Relaxed structures from a DFT study of interstitial O in amorphous Ga-Zn oxide (Ga:Zn = 1:5)

They can include metastable forms and reference structures, such as a clean host or a free molecule. Learned potentials proposed many of the starting structures, and made any amorphous part.

A periodic cell (Ga12O79Zn60), relaxed in r2SCAN:
151
Lattice="12.4633 0 0 0 12.4633 0 0 0 12.4633" pbc="T T T"
O 7.273 3.227 0.114
O 2.162 4.341 0.133
O 7.266 6.979 0.476
O 6.455 12.42 0.621
O 2.966 11.799 0.823
O 5.21 9.568 0.863
Zn 0.476 4.913 1.019
O 3.279 6.897 0.99
Zn 7.296 9.004 1.043
O 0.171 9.159 0.964
Zn 11.935 7.327 1.073
Zn 10.645 9.813 1.077
O 4.623 2.551 1.171
Zn 2.727 2.751 1.182
O 11.848 3.372 1.194
Zn 7.419 1.535 1.277
O 10.044 7.877 1.285
Zn 9.926 3.78 1.438
Zn 4.865 11.537 1.385
Zn 10.278 0.398 1.551
Ga 4.281 8.265 1.761
O 12.201 0.584 1.946
Zn 6.545 6.028 1.948
Zn 1.698 0.182 2.027
O 9.252 1.973 2.024
Zn 1.45 9.506 2.257
O 0.465 6.319 2.459
O 10.395 11.082 2.546
Zn 2.403 6.365 2.721
O 1.941 2.009 2.786
Zn 12.459 2.378 2.771
O 5.58 7.562 2.843
Zn 5.396 3.081 2.894
O 10.036 5.123 2.853
O 7.863 9.334 2.863
Zn 9.594 7.004 3.044
O 2.886 8.51 2.963
O 6.885 1.73 3.153
O 6.118 4.8 3.27
O 1.294 11.091 3.279
O 4.688 11.481 3.341
Zn 11.983 11.854 3.526
Zn 9.53 9.789 3.731
Zn 5.548 0.656 3.966
Zn 8.662 2.038 3.962
O 3.014 5.06 3.976
Ga 6.915 8.183 3.952
O 11.245 2.709 4.174
O 8.007 6.749 4.164
Zn 12.251 6.898 4.277
O 10.748 8.163 4.25
Zn 2.92 11.27 4.275
Ga 10.521 4.374 4.46
Zn 2.704 2.138 4.569
O 4.618 2.35 4.581
Zn 4.75 5.376 4.73
Zn 7.459 5.005 4.805
Zn 3.185 8.072 4.9
Zn 5.406 10.549 5.037
O 8.882 3.742 5.155
O 1.505 7.109 5.186
O 11.915 0.162 5.339
Zn 1.677 4.999 5.413
O 2.559 0.309 5.468
O 11.675 5.367 5.512
O 3.604 9.88 5.48
O 4.731 7.133 5.594
O 6.69 9.139 5.571
O 8.867 0.97 5.686
O 9.624 10.282 5.656
O 5.782 12.325 5.738
Zn 12.093 2.223 5.833
O 1.437 3.061 5.764
Zn 10.161 12.094 5.78
O 6.018 4.56 6.099
Zn 10.668 8.646 6.174
Zn 5.529 2.734 6.345
Zn 0.957 12.274 6.48
Zn 4.097 0.308 6.666
Zn 7.33 0.346 6.791
Ga 5.842 7.897 6.804
Zn 9.089 2.671 6.856
Zn 8.123 9.918 6.871
Zn 1.212 7.226 7.088
O 11.009 3.017 7.334
Zn 3.108 9.877 7.346
O 11.942 8.089 7.428
O 4.109 2.075 7.518
O 7.225 2.194 7.521
Zn 2.169 2.552 7.497
Zn 11.816 4.902 7.498
O 1.442 5.296 7.504
O 7.095 6.813 7.592
O 1.299 10.845 7.722
Zn 6.063 5.208 7.933
O 9.137 8.574 7.904
O 7.204 11.212 7.897
O 0.932 1.148 8.013
O 4.015 11.464 8.067
O 2.401 8.285 8.217
O 5.196 8.96 8.166
O 4.361 5.798 8.48
Zn 0.603 9.33 8.56
Ga 5.597 10.745 8.647
Ga 2.739 5.11 8.832
O 9.89 9.552 8.796
Zn 11.831 2.002 8.875
Zn 1.976 12.123 9.008
Zn 8.122 6.989 9.146
O 11.522 5.764 9.236
Zn 3.961 7.628 9.192
Zn 10.895 7.679 9.177
O 10.709 0.487 9.377
Zn 7.062 1.981 9.433
O 2.535 3.363 9.357
Zn 4.037 1.981 9.48
O 8.863 2.839 10.007
O 7.303 5.317 10.075
O 3.14 0.492 10.239
O 0.074 8.467 10.166
O 7.827 0.382 10.445
O 5.543 2.539 10.45
O 2.408 6.093 10.414
Ga 9.472 1.18 10.543
Zn 0.581 6.64 10.462
O 9.314 7.513 10.52
O 5.575 10.938 10.48
O 12.093 3.036 10.582
Zn 9.246 9.513 10.695
Zn 11.474 11.914 10.806
Zn 11.139 4.727 10.881
O 4.816 7.614 10.914
O 0.924 11.452 10.947
Zn 1.545 3.224 10.994
Ga 8.173 4.077 11.175
Zn 6.188 6.341 11.317
Zn 5.365 9.304 11.393
Ga 6.97 11.648 11.51
Zn 0.244 9.705 11.585
Ga 2.279 0.045 11.749
O 10.729 10.327 11.67
O 7.726 9.95 11.847
Ga 3.306 5.755 12.028
O 10.475 0.809 12.077
Ga 5.467 3.218 12.149
O 9.581 4.813 12.139
O 4.97 4.994 12.054
O 12.158 6.055 12.076
O 1.556 1.677 12.304
Zn 12.04 1.952 12.346
Zn 9.192 6.783 12.334

A periodic cell (Ga12O79Zn60), relaxed in HSE06:
151
Lattice="12.4633 0 0 0 12.4633 0 0 0 12.4633" pbc="T T T"
O 7.265 3.226 0.13
O 2.155 4.337 0.143
O 7.272 7.008 0.488
O 6.455 12.412 0.619
O 2.964 11.8 0.808
O 5.199 9.56 0.871
Zn 0.465 4.912 1.016
O 3.281 6.899 0.986
Zn 7.301 9.024 1.037
O 0.192 9.156 0.95
Zn 11.944 7.331 1.068
Zn 10.664 9.803 1.072
O 4.624 2.555 1.158
Zn 2.73 2.745 1.18
O 11.851 3.366 1.204
Zn 7.412 1.533 1.282
O 10.055 7.874 1.281
Zn 4.862 11.533 1.385
Zn 9.934 3.772 1.462
Zn 10.288 0.391 1.552
Ga 4.281 8.255 1.768
Zn 1.695 0.182 2.016
O 12.202 0.579 1.955
O 9.253 1.955 2.034
Zn 6.561 6.054 1.957
Zn 1.462 9.513 2.25
O 0.453 6.317 2.46
O 10.411 11.07 2.545
Zn 2.385 6.379 2.715
O 1.946 2.001 2.782
Zn 0.001 2.369 2.771
Zn 5.397 3.07 2.887
O 10.033 5.115 2.873
O 5.572 7.568 2.863
O 7.868 9.346 2.862
Zn 9.609 7.001 3.04
O 2.885 8.499 2.961
O 6.882 1.721 3.156
O 6.123 4.792 3.235
O 1.309 11.092 3.272
O 4.691 11.475 3.342
Zn 11.997 11.845 3.527
Zn 9.537 9.795 3.736
Ga 6.928 8.194 3.938
Zn 5.546 0.648 3.971
Zn 8.655 2.017 3.965
O 3.016 5.077 3.963
O 7.995 6.745 4.123
O 11.271 2.72 4.187
Zn 12.25 6.886 4.289
O 10.746 8.158 4.256
Zn 2.927 11.261 4.282
Ga 10.524 4.365 4.47
Zn 2.699 2.118 4.568
O 4.611 2.332 4.564
Zn 4.764 5.404 4.665
Zn 7.472 4.987 4.751
Zn 3.195 8.065 4.907
Zn 5.406 10.557 5.045
O 8.883 3.729 5.144
O 1.509 7.101 5.187
O 11.917 0.155 5.34
Zn 1.707 4.997 5.419
O 2.563 0.297 5.475
O 11.648 5.375 5.523
O 3.611 9.873 5.486
O 4.737 7.123 5.62
O 6.698 9.142 5.556
O 8.87 0.959 5.693
O 9.63 10.286 5.659
O 5.783 12.332 5.745
Zn 12.104 2.233 5.846
O 1.453 3.063 5.767
Zn 10.172 12.094 5.804
O 6.008 4.529 6.017
Zn 10.656 8.635 6.178
Zn 5.526 2.71 6.324
Zn 0.958 12.271 6.48
Zn 4.096 0.302 6.679
Zn 7.33 0.348 6.802
Zn 9.081 2.669 6.846
Ga 5.858 7.926 6.793
Zn 8.136 9.919 6.878
Zn 1.215 7.219 7.086
O 11.002 3.022 7.337
O 11.945 8.086 7.421
Zn 3.106 9.894 7.353
O 4.111 2.075 7.517
O 7.224 2.192 7.525
Zn 2.172 2.544 7.501
Zn 11.805 4.909 7.501
O 1.438 5.293 7.509
O 7.08 6.809 7.589
O 1.299 10.851 7.728
Zn 5.953 5.263 7.766
O 9.146 8.572 7.904
O 7.204 11.207 7.894
O 0.914 1.156 8.005
O 4.031 11.459 8.073
O 2.405 8.288 8.206
O 5.211 8.962 8.162
O 4.331 5.792 8.498
Zn 0.607 9.318 8.54
Ga 5.605 10.742 8.65
Ga 2.714 5.108 8.848
O 9.872 9.537 8.772
Zn 11.812 2.005 8.877
Zn 1.93 12.138 9.024
O 11.519 5.766 9.241
Zn 8.116 6.93 9.157
Zn 3.969 7.632 9.18
Zn 10.899 7.684 9.178
O 10.695 0.493 9.385
Zn 7.071 2.008 9.446
O 2.529 3.361 9.36
Zn 4.039 1.985 9.482
O 8.861 2.847 10.045
O 3.13 0.496 10.23
O 7.347 5.354 10.177
O 0.082 8.475 10.159
O 2.393 6.077 10.428
O 7.826 0.39 10.453
O 5.54 2.543 10.455
Zn 0.573 6.65 10.465
O 9.323 7.52 10.509
O 5.586 10.935 10.479
Ga 9.466 1.183 10.554
O 12.093 3.038 10.587
Zn 9.252 9.507 10.691
Zn 11.461 11.916 10.811
Zn 11.139 4.731 10.888
O 4.807 7.63 10.906
O 0.92 11.468 10.939
Zn 1.542 3.221 10.999
Ga 8.188 4.084 11.221
Zn 6.167 6.355 11.346
Zn 5.322 9.321 11.405
Ga 6.973 11.651 11.509
Zn 0.248 9.714 11.574
Ga 2.283 0.049 11.741
O 10.738 10.324 11.666
O 7.746 9.973 11.852
Ga 3.293 5.747 12.036
O 10.479 0.808 12.077
Ga 5.468 3.229 12.146
O 4.953 4.994 12.055
O 12.164 6.056 12.077
O 9.598 4.812 12.171
O 1.556 1.67 12.304
Zn 12.039 1.961 12.346
Zn 9.188 6.788 12.322

A periodic cell (Ga12O79Zn60, charge -1, net moment 1 μB), relaxed in r2SCAN:
151
Lattice="12.4633 0 0 0 12.4633 0 0 0 12.4633" pbc="T T T"
O 7.291 3.258 0.134
O 2.243 4.384 0.164
O 7.26 7.08 0.414
O 6.425 12.425 0.606
O 2.946 11.799 0.765
O 5.198 9.568 0.899
Zn 0.51 4.924 0.994
O 3.208 7.003 0.997
Zn 7.362 9.052 0.98
O 0.221 9.155 0.978
O 11.884 3.37 1.146
Zn 11.947 7.335 1.051
O 4.632 2.543 1.15
Zn 2.735 2.755 1.188
O 10.058 7.866 1.236
Zn 10.673 9.797 1.234
Zn 7.427 1.524 1.261
Zn 9.96 3.76 1.436
Zn 4.843 11.557 1.389
Zn 10.286 0.353 1.489
Zn 6.335 5.947 1.652
Ga 4.263 8.293 1.836
O 12.198 0.569 1.923
Zn 1.694 0.156 2.007
O 9.267 1.945 2.02
Zn 1.46 9.48 2.31
O 0.43 6.318 2.471
Zn 0.008 2.374 2.726
Zn 2.354 6.425 2.721
O 10.364 11.095 2.663
O 1.956 1.975 2.783
O 10.011 5.096 2.84
O 5.529 7.433 2.847
O 7.918 9.296 2.814
Zn 5.401 3.013 2.901
Zn 9.576 6.986 2.969
O 6.885 1.657 3.145
O 6.143 4.759 3.081
O 2.895 8.51 3.077
O 1.296 11.1 3.289
O 4.645 11.441 3.349
Zn 11.981 11.878 3.537
Ga 6.935 8.126 3.838
Zn 8.664 1.964 3.943
O 3.021 5.13 3.947
Zn 9.463 9.822 3.895
Zn 5.559 0.577 3.98
O 11.345 2.781 4.174
O 8.044 6.733 4.173
O 10.708 8.128 4.195
Zn 12.249 6.888 4.304
Zn 2.9 11.228 4.33
O 4.607 2.258 4.547
Ga 10.494 4.378 4.458
Zn 4.824 5.495 4.462
Zn 2.695 2.089 4.584
Zn 7.492 4.951 4.616
O 8.862 3.669 5.094
Zn 3.199 8.025 5.063
Zn 5.363 10.516 5.097
O 11.931 0.211 5.336
O 1.475 7.1 5.271
O 6.61 9.093 5.381
O 2.586 0.283 5.536
Zn 1.811 5.056 5.487
O 11.495 5.475 5.552
O 3.542 9.86 5.577
O 8.903 0.914 5.663
Zn 12.128 2.258 5.848
O 1.495 3.107 5.777
O 5.972 4.426 5.802
O 4.72 7 5.785
O 9.684 10.229 5.835
Zn 10.206 12.031 5.785
O 5.802 12.293 5.775
Zn 10.394 8.262 6.101
Zn 5.568 2.611 6.301
Zn 0.954 12.272 6.479
Ga 6.038 7.952 6.716
Zn 4.121 0.231 6.765
Zn 7.412 0.205 6.791
Zn 9.073 2.628 6.819
Zn 1.165 7.37 7.202
O 10.985 3.07 7.293
Zn 5.622 5.329 7.376
O 7.083 6.599 7.432
O 11.88 8.171 7.36
O 4.135 2.036 7.537
O 7.219 2.103 7.484
Zn 2.199 2.527 7.501
Zn 11.786 4.952 7.465
O 1.431 5.368 7.508
Zn 2.933 9.918 7.465
O 9.248 8.049 7.709
Zn 8.964 10.044 7.773
O 1.154 10.843 7.776
O 7.382 11.11 7.949
O 0.854 1.199 7.978
O 4.166 11.291 8.048
O 2.57 8.198 8.165
O 5.545 8.787 8.287
Zn 12.209 9.765 8.501
Ga 5.749 10.609 8.641
O 4.389 5.673 8.675
Zn 11.795 2.129 8.871
Ga 2.676 5.127 8.862
Zn 8.135 6.878 8.988
Zn 4.109 7.605 9.105
Zn 10.801 7.617 9.06
O 10.374 10.279 9.12
Zn 1.669 12.181 9.096
O 11.532 5.785 9.217
O 10.616 0.666 9.311
O 2.499 3.356 9.344
Zn 7 2.075 9.408
Zn 4.005 1.976 9.517
O 8.792 2.92 9.997
O 12.451 8.567 10.099
O 3.083 0.443 10.157
O 7.429 5.471 10.214
Zn 0.595 6.814 10.432
O 9.291 7.623 10.43
O 7.755 0.462 10.453
Ga 9.405 1.267 10.546
O 5.489 2.656 10.461
O 2.343 6.04 10.458
O 5.629 10.845 10.487
Zn 11.219 11.762 10.521
O 12.114 3.098 10.581
Zn 9.427 9.558 10.782
Zn 11.189 4.797 10.895
O 0.802 11.552 10.896
Zn 1.556 3.321 11.027
O 4.656 7.575 10.977
Ga 8.21 4.142 11.226
Zn 6.182 6.446 11.25
Zn 5.166 9.303 11.436
Ga 6.989 11.646 11.505
Zn 0.202 9.759 11.584
Ga 2.233 0.071 11.709
O 7.88 10.057 11.884
O 10.782 10.421 11.885
O 10.418 0.858 12.043
Ga 3.353 5.869 12.032
O 12.234 6.096 12.051
Ga 5.482 3.292 12.178
O 9.637 4.863 12.164
Zn 9.167 6.844 12.242
O 1.567 1.717 12.281
Zn 12.029 1.925 12.279
O 5.063 5.124 12.285

A periodic cell (Ga12O79Zn60, charge -1, net moment 1 μB), relaxed in HSE06:
151
Lattice="12.4633 0 0 0 12.4633 0 0 0 12.4633" pbc="T T T"
O 7.262 3.228 0.135
O 2.174 4.375 0.167
O 7.29 7.053 0.486
O 6.448 12.4 0.613
O 2.984 11.829 0.787
O 0.238 9.172 0.944
O 5.194 9.554 0.876
Zn 0.469 4.954 0.987
O 3.226 6.954 0.982
Zn 11.961 7.36 1.033
Zn 7.354 9.06 0.978
O 4.622 2.537 1.141
Zn 2.733 2.778 1.187
O 11.871 3.392 1.192
O 10.07 7.889 1.211
Zn 10.694 9.815 1.163
Zn 7.401 1.525 1.27
Zn 9.947 3.771 1.447
Zn 4.869 11.53 1.405
Zn 10.296 0.4 1.558
Ga 4.27 8.256 1.793
O 12.213 0.592 1.941
Zn 1.712 0.183 2.009
O 9.248 1.962 2.034
Zn 6.642 6.078 1.974
Zn 1.481 9.492 2.276
O 0.435 6.343 2.455
O 10.405 11.097 2.618
Zn 2.364 6.412 2.722
O 1.958 1.998 2.784
Zn 0.019 2.389 2.756
O 10.018 5.109 2.847
O 7.901 9.357 2.816
Zn 5.386 3.027 2.882
Zn 9.611 7.003 2.944
O 5.535 7.522 2.874
O 2.899 8.498 3.026
O 6.867 1.668 3.147
O 6.123 4.753 3.16
O 1.322 11.101 3.263
O 4.668 11.433 3.36
Zn 12.019 11.867 3.528
Zn 9.484 9.844 3.833
Ga 6.925 8.216 3.865
Zn 5.535 0.594 3.982
Zn 8.629 1.998 3.95
O 3.011 5.106 3.951
O 7.946 6.707 3.951
O 11.322 2.776 4.184
O 10.715 8.139 4.165
Zn 12.263 6.892 4.3
Zn 2.914 11.227 4.322
O 4.594 2.272 4.536
Ga 10.5 4.383 4.454
Zn 4.788 5.447 4.549
Zn 2.688 2.095 4.588
Zn 7.467 4.962 4.683
Zn 3.215 8.035 5.017
O 8.866 3.707 5.108
Zn 5.369 10.524 5.121
O 1.497 7.102 5.24
O 11.937 0.207 5.326
O 6.644 9.112 5.439
O 2.567 0.278 5.522
Zn 1.788 5.055 5.482
O 11.523 5.456 5.535
O 3.547 9.864 5.568
O 8.884 0.943 5.662
O 4.738 7.038 5.744
Zn 10.198 12.081 5.747
O 1.48 3.099 5.782
O 9.684 10.275 5.761
O 5.775 12.315 5.776
Zn 12.118 2.272 5.852
O 5.971 4.431 5.872
Zn 10.501 8.377 6.073
Zn 5.532 2.62 6.298
Zn 0.948 12.282 6.493
Ga 6.018 7.937 6.737
Zn 4.09 0.227 6.758
Zn 7.372 0.263 6.777
Zn 9.064 2.655 6.82
Zn 1.204 7.362 7.18
O 10.981 3.05 7.319
O 11.91 8.128 7.331
O 4.111 2.032 7.521
O 7.225 2.131 7.502
Zn 2.179 2.532 7.509
Zn 11.782 4.964 7.465
Zn 5.734 5.297 7.498
O 1.417 5.351 7.51
O 7.112 6.635 7.461
Zn 2.922 9.899 7.453
O 9.18 8.095 7.609
Zn 8.8 10.056 7.593
O 1.143 10.85 7.785
O 7.314 11.17 7.931
O 0.864 1.186 8.001
O 4.12 11.299 8.056
O 2.577 8.199 8.182
O 5.535 8.811 8.28
Zn 12.223 9.721 8.451
O 4.365 5.678 8.642
Ga 5.706 10.628 8.64
Zn 11.781 2.077 8.88
Ga 2.67 5.133 8.856
O 10.237 9.925 8.906
Zn 10.763 7.655 9.037
Zn 8.066 6.845 9.089
Zn 4.115 7.598 9.118
Zn 1.712 12.159 9.104
O 11.475 5.797 9.207
O 2.506 3.362 9.344
O 10.696 0.55 9.413
Zn 7.043 2.023 9.426
Zn 4.013 1.986 9.491
O 8.829 2.875 10.037
O 0.004 8.569 10.06
O 3.104 0.454 10.162
O 7.384 5.417 10.28
O 2.299 6.034 10.443
Zn 0.544 6.791 10.388
O 9.257 7.615 10.431
O 7.808 0.414 10.462
O 5.52 2.536 10.464
O 5.634 10.861 10.483
Ga 9.438 1.22 10.563
O 12.101 3.09 10.586
Zn 9.413 9.573 10.715
Zn 11.16 4.791 10.876
Zn 11.424 11.962 10.858
Zn 1.548 3.312 11.01
O 4.696 7.585 10.971
O 0.894 11.532 10.957
Ga 8.2 4.099 11.248
Zn 6.149 6.384 11.385
Zn 5.159 9.312 11.414
Zn 0.247 9.715 11.541
Ga 6.996 11.63 11.51
Ga 2.306 0.091 11.728
O 10.804 10.4 11.797
O 7.896 10.051 11.879
Ga 3.292 5.82 12.013
O 12.192 6.107 12.033
O 10.458 0.879 12.092
Ga 5.461 3.253 12.145
O 4.935 5.013 12.078
O 9.621 4.841 12.169
Zn 9.177 6.835 12.23
O 1.579 1.712 12.279
Zn 12.056 1.994 12.326

A periodic cell (Ga12O79Zn60, charge -2), relaxed in r2SCAN:
151
Lattice="12.4633 0 0 0 12.4633 0 0 0 12.4633" pbc="T T T"
O 7.285 3.254 0.135
O 2.241 4.393 0.178
O 7.257 7.079 0.423
O 6.421 12.426 0.605
O 2.942 11.81 0.762
O 5.186 9.574 0.879
Zn 0.505 4.94 1.002
O 3.199 7.007 0.993
Zn 11.94 7.347 1.05
Zn 7.376 9.047 0.981
O 0.211 9.167 0.983
O 4.625 2.539 1.15
Zn 2.73 2.767 1.198
O 11.89 3.377 1.152
O 10.051 7.872 1.244
Zn 10.654 9.804 1.233
Zn 7.428 1.526 1.262
Zn 9.961 3.759 1.435
Zn 4.839 11.554 1.384
Zn 10.282 0.352 1.485
Zn 6.353 5.955 1.676
Ga 4.258 8.297 1.823
O 12.192 0.569 1.929
Zn 1.684 0.154 2.004
O 9.266 1.95 2.031
Zn 1.452 9.478 2.312
O 0.426 6.335 2.471
Zn 12.461 2.373 2.729
Zn 2.351 6.426 2.731
O 10.357 11.101 2.668
O 1.946 1.971 2.781
O 10.017 5.098 2.837
O 5.531 7.451 2.828
O 7.917 9.303 2.819
Zn 5.395 3.009 2.905
Zn 9.578 6.987 2.977
O 6.884 1.653 3.145
O 6.132 4.755 3.084
O 2.897 8.523 3.067
O 1.291 11.101 3.29
O 4.646 11.425 3.345
Zn 11.973 11.876 3.54
Ga 6.928 8.132 3.837
Zn 8.66 1.975 3.948
O 3.012 5.081 3.908
Zn 9.464 9.822 3.912
Zn 5.562 0.559 3.97
O 8.024 6.721 4.147
O 11.333 2.78 4.177
O 10.697 8.126 4.208
Zn 12.249 6.914 4.32
Zn 2.901 11.227 4.325
O 4.595 2.224 4.53
Ga 10.49 4.383 4.458
Zn 4.795 5.461 4.479
Zn 2.687 2.078 4.58
Zn 7.463 4.959 4.654
O 8.856 3.684 5.101
Zn 3.211 8.033 5.054
Zn 5.362 10.503 5.12
O 1.504 7.076 5.233
O 11.936 0.221 5.336
O 6.607 9.079 5.388
O 2.585 0.276 5.54
Zn 1.806 5.046 5.463
O 11.511 5.469 5.541
O 3.536 9.867 5.577
O 8.905 0.933 5.666
O 4.715 7 5.745
O 1.491 3.099 5.771
O 5.936 4.387 5.79
O 9.688 10.254 5.829
Zn 10.206 12.045 5.789
O 5.811 12.288 5.773
Zn 12.121 2.263 5.852
Zn 10.39 8.255 6.135
Zn 5.557 2.577 6.288
Zn 0.951 12.264 6.482
Ga 6.06 7.894 6.709
Zn 4.121 0.213 6.767
Zn 7.422 0.199 6.794
Zn 9.068 2.639 6.826
Zn 1.204 7.372 7.181
O 10.982 3.087 7.291
O 11.942 8.168 7.327
Zn 5.637 5.262 7.409
O 7.054 6.532 7.417
O 4.125 2.02 7.536
O 7.214 2.099 7.489
Zn 2.193 2.523 7.498
Zn 11.792 4.978 7.46
O 1.432 5.355 7.493
Zn 2.947 9.909 7.478
O 9.266 8.08 7.731
Zn 8.986 10.027 7.794
O 1.176 10.847 7.78
O 0.843 1.203 7.979
O 7.407 11.12 7.959
O 4.199 11.273 8.044
O 2.608 8.186 8.167
O 5.585 8.765 8.277
Zn 12.229 9.731 8.481
Ga 5.782 10.585 8.632
O 4.378 5.637 8.682
Zn 11.795 2.158 8.874
Ga 2.66 5.122 8.859
Zn 8.146 6.902 8.944
Zn 10.777 7.617 9.012
Zn 4.151 7.579 9.078
O 10.42 10.331 9.136
Zn 1.662 12.185 9.1
O 11.534 5.793 9.216
O 10.61 0.708 9.31
O 2.487 3.346 9.344
Zn 6.998 2.068 9.413
Zn 3.998 1.978 9.515
O 8.78 2.923 9.999
O 0.008 8.589 10.112
O 3.09 0.435 10.154
O 7.44 5.477 10.22
Zn 0.58 6.83 10.423
Zn 11.219 11.745 10.448
O 7.757 0.463 10.465
O 5.484 2.644 10.465
O 2.313 6.013 10.464
O 9.298 7.643 10.459
O 5.654 10.821 10.482
Ga 9.404 1.277 10.557
O 12.116 3.122 10.584
Zn 9.466 9.555 10.785
Zn 11.179 4.818 10.894
O 0.799 11.574 10.895
Zn 1.554 3.352 11.035
O 4.649 7.557 10.974
Ga 8.204 4.149 11.228
Zn 6.19 6.44 11.248
Zn 5.158 9.287 11.423
Ga 7 11.635 11.511
Zn 0.189 9.784 11.589
Ga 2.228 0.086 11.706
O 7.91 10.067 11.905
O 10.784 10.467 11.903
Ga 3.351 5.877 12.024
O 10.402 0.906 12.062
O 12.228 6.105 12.055
Ga 5.476 3.293 12.178
O 9.634 4.858 12.172
Zn 9.166 6.85 12.234
O 1.565 1.731 12.278
Zn 12.027 1.939 12.27
O 5.053 5.119 12.272

A periodic cell (Ga12O79Zn60, charge -2), relaxed in HSE06:
151
Lattice="12.4633 0 0 0 12.4633 0 0 0 12.4633" pbc="T T T"
O 7.258 3.253 0.118
O 2.182 4.373 0.178
O 7.287 7.064 0.496
O 6.42 12.419 0.602
O 2.933 11.803 0.747
O 5.175 9.564 0.869
Zn 0.464 4.938 1.002
O 3.217 6.952 0.981
Zn 11.964 7.36 1.039
Zn 7.36 9.068 0.998
O 0.232 9.171 0.968
O 4.617 2.543 1.131
Zn 2.724 2.757 1.178
O 11.872 3.365 1.153
O 10.073 7.879 1.242
Zn 10.679 9.806 1.232
Zn 7.41 1.534 1.255
Zn 9.951 3.751 1.433
Zn 4.836 11.539 1.38
Zn 10.292 0.359 1.488
Ga 4.262 8.258 1.783
O 12.195 0.569 1.934
Zn 1.686 0.165 1.989
O 9.255 1.94 2.028
Zn 6.65 6.074 1.982
Zn 1.479 9.501 2.287
O 0.423 6.336 2.469
Zn 12.461 2.37 2.725
Zn 2.352 6.414 2.725
O 10.383 11.096 2.673
O 1.946 1.976 2.772
O 10.021 5.09 2.839
O 7.92 9.355 2.836
Zn 5.385 3.014 2.878
O 5.533 7.529 2.856
Zn 9.611 6.985 2.962
O 2.896 8.498 3.023
O 6.874 1.664 3.136
O 6.106 4.745 3.156
O 1.312 11.108 3.277
O 4.66 11.434 3.342
Zn 11.997 11.874 3.539
Zn 8.645 1.975 3.942
O 2.997 5.087 3.934
O 7.921 6.679 3.926
Ga 6.923 8.207 3.856
Zn 9.487 9.834 3.917
Zn 5.558 0.572 3.97
O 11.336 2.781 4.176
O 10.671 8.108 4.228
Zn 12.25 6.913 4.323
Zn 2.918 11.235 4.317
O 4.595 2.237 4.523
Ga 10.496 4.377 4.454
Zn 4.769 5.43 4.546
Zn 2.687 2.084 4.573
Zn 7.444 4.948 4.705
Zn 3.217 8.04 5.014
O 8.86 3.697 5.102
Zn 5.367 10.512 5.134
O 1.502 7.098 5.232
O 11.942 0.219 5.333
O 6.626 9.089 5.426
O 2.588 0.277 5.531
Zn 1.784 5.054 5.474
O 11.515 5.46 5.532
O 3.542 9.868 5.561
O 8.905 0.934 5.657
O 4.722 7.026 5.725
Zn 12.125 2.27 5.849
O 1.492 3.096 5.772
O 9.71 10.267 5.835
Zn 10.215 12.061 5.794
O 5.815 12.3 5.767
O 5.931 4.389 5.857
Zn 10.41 8.284 6.16
Zn 5.545 2.569 6.289
Zn 0.959 12.268 6.476
Ga 6.041 7.888 6.719
Zn 4.12 0.206 6.761
Zn 7.423 0.201 6.79
Zn 9.066 2.638 6.817
Zn 1.225 7.379 7.178
O 10.98 3.091 7.287
O 11.955 8.165 7.333
O 7.08 6.545 7.399
O 4.114 2.009 7.526
O 7.222 2.092 7.488
Zn 2.189 2.519 7.496
Zn 11.782 4.985 7.461
Zn 5.704 5.249 7.499
O 1.42 5.356 7.499
Zn 2.955 9.909 7.468
O 9.27 8.085 7.745
Zn 8.997 10.033 7.8
O 1.181 10.849 7.767
O 0.835 1.204 7.972
O 7.414 11.122 7.955
O 4.222 11.261 8.023
O 2.611 8.199 8.18
O 5.593 8.762 8.282
Zn 12.248 9.724 8.481
Ga 5.796 10.581 8.626
O 4.35 5.653 8.653
Zn 11.782 2.152 8.864
Ga 2.651 5.122 8.858
Zn 8.142 6.913 8.963
Zn 10.775 7.634 9.025
Zn 4.148 7.582 9.104
O 10.432 10.329 9.141
Zn 1.634 12.187 9.096
O 11.507 5.794 9.217
O 10.6 0.713 9.316
O 2.491 3.347 9.339
Zn 7.021 2.026 9.414
Zn 3.99 1.956 9.5
O 8.774 2.928 10.016
O 3.076 0.416 10.141
O 0.004 8.583 10.112
O 7.427 5.51 10.255
Zn 0.551 6.814 10.416
Zn 11.208 11.743 10.444
O 7.791 0.447 10.474
O 5.494 2.546 10.454
O 2.287 6.013 10.451
O 9.298 7.656 10.472
O 5.667 10.845 10.466
Ga 9.414 1.291 10.571
O 12.105 3.118 10.578
Zn 9.464 9.562 10.799
Zn 11.16 4.809 10.89
O 0.79 11.572 10.885
Zn 1.54 3.333 11.019
O 4.68 7.59 10.975
Ga 8.181 4.158 11.228
Zn 6.164 6.415 11.363
Zn 5.16 9.318 11.408
Ga 7.003 11.64 11.51
Zn 0.183 9.787 11.577
Ga 2.226 0.07 11.691
O 7.895 10.067 11.91
O 10.782 10.473 11.908
Ga 3.299 5.821 12.011
O 10.409 0.906 12.064
Ga 5.457 3.263 12.136
O 4.949 5.029 12.058
O 12.203 6.102 12.053
O 9.616 4.851 12.172
Zn 9.175 6.85 12.236
O 1.564 1.709 12.264
Zn 12.03 1.941 12.267
